Relaxed surfaces of AsP2In3 (Imm2)

Miller indices refer to the conventional cell with roughly a = 4.2 Å, b = 12.7 Å, c = 6.0 Å. A slab's termination, or an adsorbate's site, needn't be the most stable one. Unless it was free, the lattice is the bulk crystal's, which may come from another functional.

A (010) slab (2 As, 6 In and 4 P atoms), relaxed in r2SCAN with the first 4 atoms held:
12
Lattice="4.2227 0 0 0 5.971 0 0 0 24.8908" pbc="T T F"
In 2.111 4.507 11.345
P 0 5.967 11.385
In 0 1.434 13.506
As 2.111 2.993 13.506
As 0 0.188 6.908
In 2.111 4.836 7.629
In 0 1.473 9.247
P 2.111 2.949 9.305
P 0 5.94 15.625
In 2.111 4.476 15.733
In 0 1.91 17.25
P 2.111 3.123 17.915

A (100) slab (5 As, 15 In and 10 P atoms), relaxed in r2SCAN:
30
Lattice="5.971 0 0 0 12.6717 0 0 0 22.7854" pbc="T T F"
As 5.906 0 6.859
P 5.906 4.21 6.988
P 5.906 8.462 6.988
In 1.215 2.141 7.624
In 1.134 6.336 7.592
In 1.215 10.531 7.624
In 4.572 0 9.167
In 4.639 4.175 9.224
In 4.639 8.496 9.224
P 3.117 2.111 9.292
As 3.119 6.336 9.273
P 3.117 10.561 9.292
As 0.074 0 11.393
In 1.636 2.144 11.393
P 0.09 4.208 11.393
In 1.539 6.336 11.393
P 0.09 8.464 11.393
In 1.636 10.528 11.393
P 3.117 2.111 13.494
As 3.119 6.336 13.513
P 3.117 10.561 13.494
In 4.572 0 13.618
In 4.639 4.175 13.561
In 4.639 8.496 13.561
In 1.215 2.141 15.161
In 1.134 6.336 15.193
In 1.215 10.531 15.161
P 5.906 4.21 15.798
P 5.906 8.462 15.798
As 5.906 0 15.926

A (010) slab (2 As, 6 In and 4 P atoms), relaxed in r2SCAN:
12
Lattice="4.2227 0 0 0 5.971 0 0 0 24.9967" pbc="T T F"
P 2.111 3.058 6.987
In 0 1.833 7.625
In 2.111 4.312 9.226
As 0 5.866 9.369
P 2.111 2.9 11.404
In 0 1.434 11.544
In 2.111 4.419 13.453
P 0 5.886 13.592
As 2.111 2.881 15.628
In 0 1.326 15.771
In 2.111 4.818 17.371
P 0 0.073 18.01

A (132) slab (5 As, 15 In and 10 P atoms), relaxed in r2SCAN with the first 6 atoms held:
30
Lattice="7.3153 0 0 -0.0006 10.343 0 0 0 22.8722" pbc="T T F"
P 3.652 0.002 11.428
In 3.604 2.569 11.431
As 6.093 3.443 11.44
In 6.121 6.068 11.393
P 1.229 6.898 11.436
In 1.249 9.464 11.479
As 1.387 6.741 6.923
P 6.178 3.388 7.014
P 3.799 10.289 7.032
In 1.586 9.242 7.609
In 3.981 2.369 7.698
In 6.38 5.812 7.66
In 7.302 2.643 9.202
As 7.299 0.01 9.33
P 2.408 3.478 9.342
In 2.421 6.05 9.287
P 4.84 6.924 9.331
In 4.807 9.492 9.256
P 7.298 0.007 13.543
P 2.403 3.46 13.527
As 4.844 6.934 13.538
In 2.367 6.027 13.596
In 4.847 9.571 13.599
In -0.001 2.573 13.663
In 3.981 2.413 15.205
In 6.453 5.772 15.222
In 1.514 9.221 15.211
P 1.352 6.784 15.833
P 6.223 3.351 15.859
As 3.79 10.267 15.946

A (141) slab (5 As, 15 In and 10 P atoms), relaxed in r2SCAN with the first 12 atoms held:
30
Lattice="7.3133 0 0 1.2197 9.3642 0 0 0 25.7796" pbc="T T F"
In 6.047 8.755 10.835
P 2.435 5.392 11.045
In 7.337 4.717 11.612
P 3.654 1.437 11.835
In 1.243 0.815 12.46
As 6.101 6.822 12.611
In 3.609 6.216 13.168
P 7.31 2.853 13.377
In 4.899 2.178 13.944
P 2.435 8.262 14.168
In 7.337 7.64 14.793
As 3.663 4.283 14.944
P 1.514 5.649 7.339
As 2.249 3.423 7.637
In 6.546 6.031 8.35
P 5.048 8.034 8.573
In 0.361 2.166 8.923
In 2.733 7.101 9.144
P 5.958 3.892 9.596
In 3.503 3.323 10.053
As 1.329 9.253 10.191
In 1.164 3.527 15.56
P 4.858 0.34 15.712
In 3.664 9.1 16.359
P 7.33 5.654 16.505
In 4.812 5.618 16.824
In 6.605 0.498 17.541
As 1.441 1.906 17.589
In 1.325 7.194 18.032
P 3.82 7.319 18.3
